Relaxed structures: P42/mnm GeO2(101) on Pnma GdAlO3(110)

2 cells of GeO2(101) on 1 of GdAlO3(110), with [10-1] along [001]; the film is strained by +3.3% and −0.8% in the plane and −0.8% along its normal. The learned potential PET-MAD placed the film on the substrate, for up to three pairs of terminations. DFT then relaxed up to 6 Å on each side of the interface, with the rest of the substrate held and the rest of the film rigid, and the same atoms of each slab alone.

The interface (18 Al, 18 Gd, 32 Ge and 118 O atoms), relaxed in r2SCAN+rVV10:
186
Lattice="5.2143 0 0 0 9.0917 0 0 0 51.84" pbc="T T F"
O 2.155 6.427 6.665
O 4.229 4.187 6.902
Gd 0.057 6.229 6.883
O 4.351 8.203 6.892
Al 2.818 7.651 7.758
Al 0.044 3.306 7.974
O 1.366 2.19 8.233
Gd 5.204 0.268 8.57
O 0.622 4.808 8.747
Gd 2.799 4.566 8.772
O 3.769 6.531 8.85
O 1.116 7.435 8.835
O 2.982 0.072 8.873
O 4.079 2.549 9.089
Al 2.533 1.658 9.769
Al 0.063 6.21 9.907
O 1.054 0.776 10.571
O 2.144 3.249 10.727
Gd 2.538 7.871 10.757
O 4.166 5 10.896
O 1.521 5.873 11.002
O 4.769 7.635 11.037
Gd 5.143 2.981 11.167
O 3.665 1.038 11.265
Al 2.607 4.671 11.942
Al 5.194 0.097 11.991
O 1.489 8.292 12.734
Gd 0.05 6.279 12.887
O 0.397 1.655 12.996
O 3.725 3.526 13.043
O 1.118 4.235 13.082
O 3.004 6.106 13.129
Gd 2.657 1.483 13.238
O 4.096 8.561 13.391
Al 0 3.115 14.137
Al 2.607 7.661 14.137
O 1.118 6.76 14.883
Gd 2.558 4.747 15.036
O 2.21 0.123 15.145
O 4.096 1.994 15.191
O 1.489 2.703 15.231
O 4.817 4.574 15.278
Gd 5.165 9.042 15.386
O 3.725 7.029 15.539
Al 2.607 1.583 16.285
Al 0 6.128 16.285
O 1.489 5.228 17.031
Gd 0.05 3.215 17.184
O 3.725 0.462 17.34
O 0.397 7.683 17.293
O 1.118 1.171 17.38
O 3.004 3.042 17.426
Gd 2.657 7.51 17.535
O 4.096 5.497 17.688
Al 0 0.051 18.434
Al 2.607 4.596 18.434
O 1.118 3.696 19.18
Gd 2.558 1.682 19.333
O 2.21 6.151 19.442
O 4.096 8.022 19.489
O 1.489 8.73 19.528
O 4.817 1.51 19.575
Gd 5.165 5.978 19.684
O 3.725 3.964 19.837
Al 0.017 3.07 20.62
Al 2.597 7.588 20.6
O 1.522 2.15 21.321
Gd 0.032 0.186 21.421
O 0.438 4.646 21.535
O 3.701 6.456 21.638
O 1.089 7.228 21.714
Gd 2.687 4.389 21.836
O 2.988 9.046 21.776
O 4.135 2.39 22.055
Al 5.191 6.002 22.701
Al 2.603 1.54 22.787
O 1.046 0.627 23.474
O 2.159 3.049 23.747
O 4.148 4.77 23.728
Gd 2.463 7.791 23.653
O 1.569 5.712 23.817
O 4.7 7.428 23.866
O 3.677 0.801 24.239
Gd 5.078 2.769 24.365
Al 5.098 8.977 24.62
Al 2.472 4.457 24.811
Gd 0.088 6.058 25.701
O 0.992 4.062 25.839
O 0.951 8.54 25.853
O 3.419 5.045 26.109
O 4.536 2.387 26.702
O 1.932 1.965 26.846
O 1.685 6.608 27.125
O 4.263 7.338 27.106
Ge 0.792 3.239 27.539
Ge 3.301 1.357 27.74
Ge 0.678 8.096 27.687
Ge 3.162 5.813 27.758
O 4.838 0.436 28.343
O 2.206 4.273 28.348
O 4.824 4.95 28.29
O 2.246 8.935 28.365
O 0.771 2.619 29.308
O 3.405 2.13 29.362
O 3.309 6.583 29.427
O 0.715 7.288 29.396
Ge 2.261 3.539 30.047
Ge 4.903 5.773 30
Ge 4.904 1.235 30.06
Ge 2.278 8.066 30.051
O 3.813 4.348 30.737
O 1.204 4.949 30.737
O 3.81 8.913 30.742
O 1.21 0.413 30.755
O 4.951 2.094 31.713
O 2.335 2.681 31.71
O 4.94 6.616 31.71
O 2.328 7.244 31.734
Ge 1.254 1.25 32.419
Ge 3.862 3.523 32.42
Ge 1.254 5.796 32.419
Ge 3.862 8.069 32.42
O 2.764 0.405 33.133
O 0.161 4.37 33.134
O 2.764 4.951 33.133
O 0.161 8.916 33.134
O 1.304 2.094 34.093
O 3.91 2.675 34.093
O 1.304 6.64 34.093
O 3.91 7.221 34.093
Ge 2.814 1.25 34.807
Ge 0.208 3.523 34.809
Ge 2.814 5.796 34.807
Ge 0.208 8.069 34.809
O 4.325 0.405 35.521
O 1.721 4.37 35.523
O 4.325 4.951 35.521
O 1.721 8.916 35.523
O 2.865 2.094 36.482
O 0.256 2.675 36.481
O 2.865 6.64 36.482
O 0.256 7.221 36.481
Ge 4.375 1.25 37.196
Ge 1.768 3.523 37.197
Ge 4.375 5.796 37.196
Ge 1.768 8.069 37.197
O 0.671 0.405 37.909
O 3.282 4.37 37.911
O 0.671 4.951 37.909
O 3.282 8.916 37.911
O 4.426 2.094 38.87
O 1.816 2.675 38.869
O 4.426 6.64 38.87
O 1.816 7.221 38.869
Ge 0.721 1.25 39.584
Ge 3.329 3.523 39.585
Ge 0.721 5.796 39.584
Ge 3.329 8.069 39.585
O 2.232 0.411 40.296
O 4.84 4.362 40.297
O 2.232 4.956 40.296
O 4.84 8.908 40.297
O 0.785 2.122 41.248
O 0.785 6.668 41.248
O 3.391 2.651 41.25
O 3.391 7.196 41.25
Ge 2.302 1.293 41.968
Ge 4.911 3.477 41.967
Ge 2.302 5.839 41.968
Ge 4.911 8.023 41.967
O 3.779 0.313 42.635
O 1.169 4.458 42.635
O 3.779 4.859 42.635
O 1.169 9.004 42.635
O 2.367 1.977 43.706
O 4.976 2.791 43.705
O 2.367 6.523 43.706
O 4.976 7.337 43.705
Ge 3.521 0.789 44.368
Ge 0.913 3.98 44.368
Ge 3.521 5.335 44.368
Ge 0.913 8.526 44.368
O 5.013 0.547 45.233
O 2.407 4.223 45.231
O 5.013 5.093 45.233
O 2.407 8.769 45.231

The strained slab of P42/mnm GeO2(101) alone (32 Ge and 64 O atoms), relaxed in r2SCAN+rVV10:
96
Lattice="5.2143 0 0 0 9.0917 0 0 0 32" pbc="T T F"
O 2.16 1.949 6.772
O 4.768 2.807 6.774
O 2.159 6.496 6.769
O 4.769 7.351 6.773
Ge 3.652 1.693 7.634
Ge 1.045 3.063 7.636
Ge 3.65 6.239 7.632
Ge 1.046 7.609 7.635
O 4.809 0.504 8.295
O 2.2 4.251 8.296
O 4.81 5.054 8.29
O 2.201 8.798 8.294
O 3.412 2.186 9.364
O 0.804 2.57 9.365
O 3.411 6.731 9.363
O 0.803 7.116 9.364
Ge 4.878 1.198 10.037
Ge 2.271 3.558 10.037
Ge 4.878 5.742 10.034
Ge 2.272 8.104 10.036
O 1.18 0.363 10.753
O 3.788 4.391 10.753
O 1.181 4.911 10.753
O 3.79 8.936 10.753
O 4.953 2.084 11.707
O 2.344 2.672 11.706
O 4.953 6.63 11.703
O 2.347 7.215 11.703
Ge 1.248 1.241 12.418
Ge 3.855 3.514 12.419
Ge 1.248 5.787 12.418
Ge 3.855 8.06 12.419
O 2.758 0.396 13.131
O 0.154 4.361 13.133
O 2.758 4.941 13.131
O 0.154 8.906 13.133
O 1.298 2.085 14.092
O 3.903 2.665 14.091
O 1.298 6.631 14.092
O 3.903 7.211 14.091
Ge 2.808 1.241 14.806
Ge 0.202 3.514 14.807
Ge 2.808 5.787 14.806
Ge 0.202 8.06 14.807
O 4.319 0.396 15.52
O 1.715 4.361 15.521
O 4.319 4.941 15.52
O 1.715 8.906 15.521
O 2.859 2.085 16.48
O 0.249 2.665 16.48
O 2.859 6.631 16.48
O 0.249 7.211 16.48
Ge 4.369 1.241 17.194
Ge 1.762 3.514 17.196
Ge 4.369 5.787 17.194
Ge 1.762 8.06 17.196
O 0.665 0.396 17.908
O 3.276 4.361 17.91
O 0.665 4.941 17.908
O 3.276 8.906 17.91
O 4.419 2.085 18.869
O 1.81 2.665 18.868
O 4.419 6.631 18.869
O 1.81 7.211 18.868
Ge 0.715 1.241 19.583
Ge 3.323 3.514 19.584
Ge 0.715 5.787 19.583
Ge 3.323 8.06 19.584
O 2.226 0.401 20.295
O 4.834 4.352 20.296
O 2.226 4.947 20.295
O 4.834 8.898 20.296
O 0.779 2.112 21.247
O 3.385 2.641 21.249
O 0.779 6.658 21.247
O 3.385 7.187 21.249
Ge 2.296 1.284 21.966
Ge 4.905 3.468 21.966
Ge 2.296 5.829 21.966
Ge 4.905 8.014 21.966
O 3.772 0.304 22.633
O 1.163 4.449 22.634
O 3.772 4.85 22.633
O 1.163 8.995 22.634
O 2.361 1.968 23.705
O 4.97 2.782 23.703
O 2.361 6.514 23.705
O 4.97 7.328 23.703
Ge 3.514 0.78 24.367
Ge 0.907 3.971 24.367
Ge 3.514 5.326 24.367
Ge 0.907 8.517 24.367
O 5.007 0.537 25.232
O 2.401 4.214 25.23
O 5.007 5.083 25.232
O 2.401 8.759 25.23

The interface (18 Al, 18 Gd, 32 Ge and 118 O atoms), relaxed in r2SCAN+rVV10:
186
Lattice="5.2143 0 0 0 9.0917 0 0 0 51.84" pbc="T T F"
O 2.391 8.604 6.614
Gd 2.767 1.612 6.837
O 4.97 1.577 7.014
O 3.52 3.736 7.228
Al 5.059 3.148 8.01
Al 2.582 7.735 8.064
O 1.564 2.241 8.62
Gd 0.101 0.332 8.841
O 0.46 4.661 8.816
O 3.606 6.56 8.888
O 1.079 7.408 8.962
O 3.093 0.092 9.079
Gd 2.656 4.477 9.094
O 4.163 2.474 9.452
Al 5.199 6.157 9.871
Al 2.625 1.638 10.112
O 1.114 0.729 10.782
O 2.176 3.189 11.049
O 4.111 5.033 11.038
Gd 2.553 7.779 10.978
O 1.485 5.794 11.098
O 4.778 7.616 11.165
Gd 5.177 3.042 11.35
O 3.688 0.993 11.506
Al 2.608 4.659 12.141
Al 5.198 0.088 12.174
O 1.489 8.292 12.914
Gd 0.05 6.279 13.067
O 0.397 1.655 13.176
O 3.725 3.526 13.223
O 1.118 4.235 13.262
O 3.004 6.106 13.309
Gd 2.657 1.483 13.418
O 4.096 8.561 13.571
Al 0 3.115 14.317
Al 2.607 7.661 14.317
O 1.118 6.76 15.063
Gd 2.558 4.747 15.216
O 2.21 0.123 15.325
O 4.096 1.994 15.372
O 1.489 2.703 15.411
O 4.817 4.574 15.458
Gd 5.165 9.042 15.567
O 3.725 7.029 15.72
Al 2.607 1.583 16.466
Al 0 6.128 16.466
O 1.489 5.228 17.212
Gd 0.05 3.215 17.365
O 3.725 0.462 17.52
O 0.397 7.683 17.474
O 1.118 1.171 17.56
O 3.004 3.042 17.607
Gd 2.657 7.51 17.716
O 4.096 5.497 17.869
Al 0 0.051 18.615
Al 2.607 4.596 18.615
O 1.118 3.696 19.361
Gd 2.558 1.682 19.514
O 2.21 6.151 19.622
O 4.096 8.022 19.669
O 1.489 8.73 19.709
O 4.817 1.51 19.756
Gd 5.165 5.978 19.864
O 3.725 3.964 20.018
Al 5.179 3.045 20.753
Al 2.631 7.63 20.756
O 1.364 2.088 21.641
O 3.792 6.519 21.738
Gd 0.069 0.062 21.8
O 0.366 4.584 21.821
Gd 2.632 4.559 21.941
O 1.212 7.136 21.854
O 3.011 9.084 21.882
O 3.962 2.599 22.088
Al 2.696 1.521 22.83
Al 0.019 6.146 22.949
O 4.883 7.747 23.75
O 3.952 5.169 23.881
Gd 2.651 7.559 23.936
O 1.581 0.507 24.007
O 4.221 1.11 24.021
O 2.222 3.095 24.001
Gd 5.182 3.2 23.993
O 1.44 5.552 23.984
Al 2.627 4.659 24.988
Al 0.162 8.915 25.057
Gd 2.856 1.586 25.724
O 3.775 3.598 25.937
O 1.266 7.668 25.877
O 0.453 1.821 26.15
O 3.908 8.662 26.08
O 2.12 5.182 26.688
O 4.685 5.82 26.881
Ge 0.977 6.602 27.323
O 2.051 0.52 27.408
Ge 3.68 4.488 27.551
Ge 3.465 8.592 27.815
Ge 0.947 1.985 27.861
O 2.518 2.869 28.276
O 5.093 3.408 28.332
O 2.506 7.204 28.321
O 5.149 8.027 28.356
O 3.714 0.59 29.321
O 3.634 5.078 29.32
O 1.02 5.646 29.26
O 0.976 1.243 29.509
Ge 2.606 2.032 30.036
Ge 5.198 4.302 30.007
Ge 2.49 6.43 30.027
Ge 5.172 8.763 30.07
O 4.115 2.845 30.738
O 1.52 3.451 30.727
O 4.05 7.348 30.717
O 1.499 7.948 30.721
O 0.002 0.51 31.744
O 2.638 1.143 31.694
O 0.02 5.101 31.705
O 2.621 5.673 31.715
Ge 4.152 1.979 32.41
Ge 1.545 4.252 32.409
Ge 4.152 6.525 32.41
Ge 1.545 8.798 32.409
O 0.452 2.825 33.124
O 3.055 3.406 33.122
O 0.452 7.371 33.124
O 3.055 7.952 33.122
O 1.595 0.55 34.083
O 4.2 1.13 34.082
O 1.595 5.096 34.083
O 4.2 5.676 34.082
Ge 0.499 1.979 34.798
Ge 3.105 4.252 34.797
Ge 0.499 6.525 34.798
Ge 3.105 8.798 34.797
O 2.012 2.825 35.512
O 4.616 3.406 35.511
O 2.012 7.371 35.512
O 4.616 7.952 35.511
O 3.156 0.55 36.471
O 0.546 1.13 36.471
O 3.156 5.096 36.471
O 0.546 5.676 36.471
Ge 2.059 1.979 37.187
Ge 4.666 4.252 37.185
Ge 2.059 6.525 37.187
Ge 4.666 8.798 37.185
O 3.573 2.825 37.9
O 0.962 3.406 37.899
O 3.573 7.371 37.9
O 0.962 7.952 37.899
O 4.716 0.55 38.86
O 2.107 1.13 38.859
O 4.716 5.096 38.86
O 2.107 5.676 38.859
Ge 3.62 1.979 39.575
Ge 1.012 4.252 39.574
Ge 3.62 6.525 39.575
Ge 1.012 8.798 39.574
O 5.131 2.817 40.287
O 2.523 3.412 40.286
O 5.131 7.363 40.287
O 2.523 7.958 40.286
O 1.076 0.577 41.238
O 3.682 1.106 41.24
O 1.076 5.123 41.238
O 3.682 5.652 41.24
Ge 5.202 1.933 41.957
Ge 2.593 4.294 41.957
Ge 5.202 6.479 41.957
Ge 2.593 8.84 41.957
O 1.46 2.913 42.624
O 4.069 3.315 42.624
O 1.46 7.459 42.624
O 4.069 7.861 42.624
O 2.658 0.433 43.696
O 0.053 1.247 43.694
O 2.658 4.979 43.696
O 0.053 5.793 43.694
Ge 1.204 2.436 44.358
Ge 3.811 3.791 44.358
Ge 1.204 6.981 44.358
Ge 3.811 8.337 44.358
O 2.698 2.679 45.221
O 0.09 3.548 45.222
O 2.698 7.224 45.221
O 0.09 8.094 45.222
